Relaxed crystal structures

Hg3SnTe2F6 (P-3m1), relaxed in HSE06+D3:
{"group": "P-3m1", "cell": {"a": 7.909, "c": 4.751}, "sites": [["Hg", "3e", 0.5, 0, 0], ["Sn", "1b", 0, 0, 0.5], ["Te", "2d", "1/3", "2/3", 0.2808], ["F", "6i", 0.1196, 0.8804, 0.2701]]}

SnSiF6 (R-3m), relaxed in HSE06+D3:
{"group": "R-3m", "cell": {"a": 7.017, "c": 6.66}, "sites": [["Sn", "3a", 0, 0, 0], ["Si", "3b", 0, 0, 0.5], ["F", "18h", 0.1119, 0.8881, 0.6502]]}

Sn(PF6)2 (Pa-3), relaxed in HSE06+D3:
{"group": "Pa-3", "cell": {"a": 9.249}, "sites": [["Sn", "4a", 0, 0, 0], ["P", "8c", 0.2182, 0.2182, 0.2182], ["F", "24d", 0.3484, 0.3205, 0.1625], ["F", "24d", 0.0913, 0.1145, 0.2749]]}

SnSb2F12 (Pa-3), relaxed in HSE06+D3:
{"group": "Pa-3", "cell": {"a": 9.619}, "sites": [["Sn", "4a", 0, 0, 0], ["Sb", "8c", 0.2192, 0.2192, 0.2192], ["F", "24d", 0.3701, 0.3297, 0.1571], ["F", "24d", 0.0742, 0.1013, 0.2771]]}

Sn(BF4)2 (Fm-3m), relaxed in HSE06+D3:
{"group": "Fm-3m", "cell": {"a": 9.043}, "sites": [["Sn", "4a", 0, 0, 0], ["B", "8c", 0.25, 0.25, 0.25], ["F", "32f", 0.1609, 0.1609, 0.1609]]}

Sn(BF4)2 (P4/nnc), relaxed in HSE06+D3:
{"group": "P4/nnc", "origin": 1, "cell": {"a": 6.174, "c": 8.777}, "sites": [["Sn", "2a", 0, 0, 0], ["B", "4d", 0.5, 0, 0.25], ["F", "16k", 0.3331, 0.0789, 0.1579]]}

Cs2CaSnF6 (Fm-3m), relaxed in HSE06+D3:
{"group": "Fm-3m", "cell": {"a": 9.223}, "sites": [["Sn", "4a", 0, 0, 0], ["Ca", "4b", 0.5, 0.5, 0.5], ["Cs", "8c", 0.25, 0.25, 0.25], ["F", "24e", 0.2572, 0, 0]]}

Sn(BF4)2 (I4/m), relaxed in HSE06+D3:
{"group": "I4/m", "cell": {"a": 6.181, "c": 9.026}, "sites": [["Sn", "2a", 0, 0, 0], ["B", "4d", 0.5, 0, 0.25], ["F", "16i", 0.3285, 0.0676, 0.1605]]}

Sn(PF6)2 (Fd-3m), relaxed in HSE06+D3:
{"group": "Fd-3m", "origin": 2, "cell": {"a": 15.939}, "sites": [["Sn", "16d", 0.5, 0.5, 0.5], ["P", "32e", 0.2444, 0.2444, 0.2444], ["F", "96g", 0.2491, 0.2491, 0.3497], ["F", "96g", 0.249, 0.249, 0.147]]}

Sn(BF4)2 (I-4), relaxed in HSE06+D3:
{"group": "I-4", "cell": {"a": 5.058, "c": 11.391}, "sites": [["Sn", "2a", 0, 0, 0], ["B", "2b", 0, 0, 0.5], ["B", "2d", 0, 0.5, 0.75], ["F", "8g", 0.7137, 0.4159, 0.0684], ["F", "8g", 0.2898, 0.0839, 0.1795]]}

Sn(BF4)2 (C2), relaxed in HSE06+D3:
{"group": "I2", "cell": {"a": 5.291, "b": 11.438, "c": 4.885, "beta": 96.06}, "sites": [["Sn", "2a", 0, 0.022, 0], ["B", "2a", 0, 0.524, 0], ["B", "2b", 0.5, 0.76, 0], ["F", "4c", 0.5905, 0.0933, 0.7266], ["F", "4c", 0.7027, 0.9568, 0.4289], ["F", "4c", 0.9112, 0.186, 0.2755], ["F", "4c", 0.3011, 0.8266, 0.0711]]}
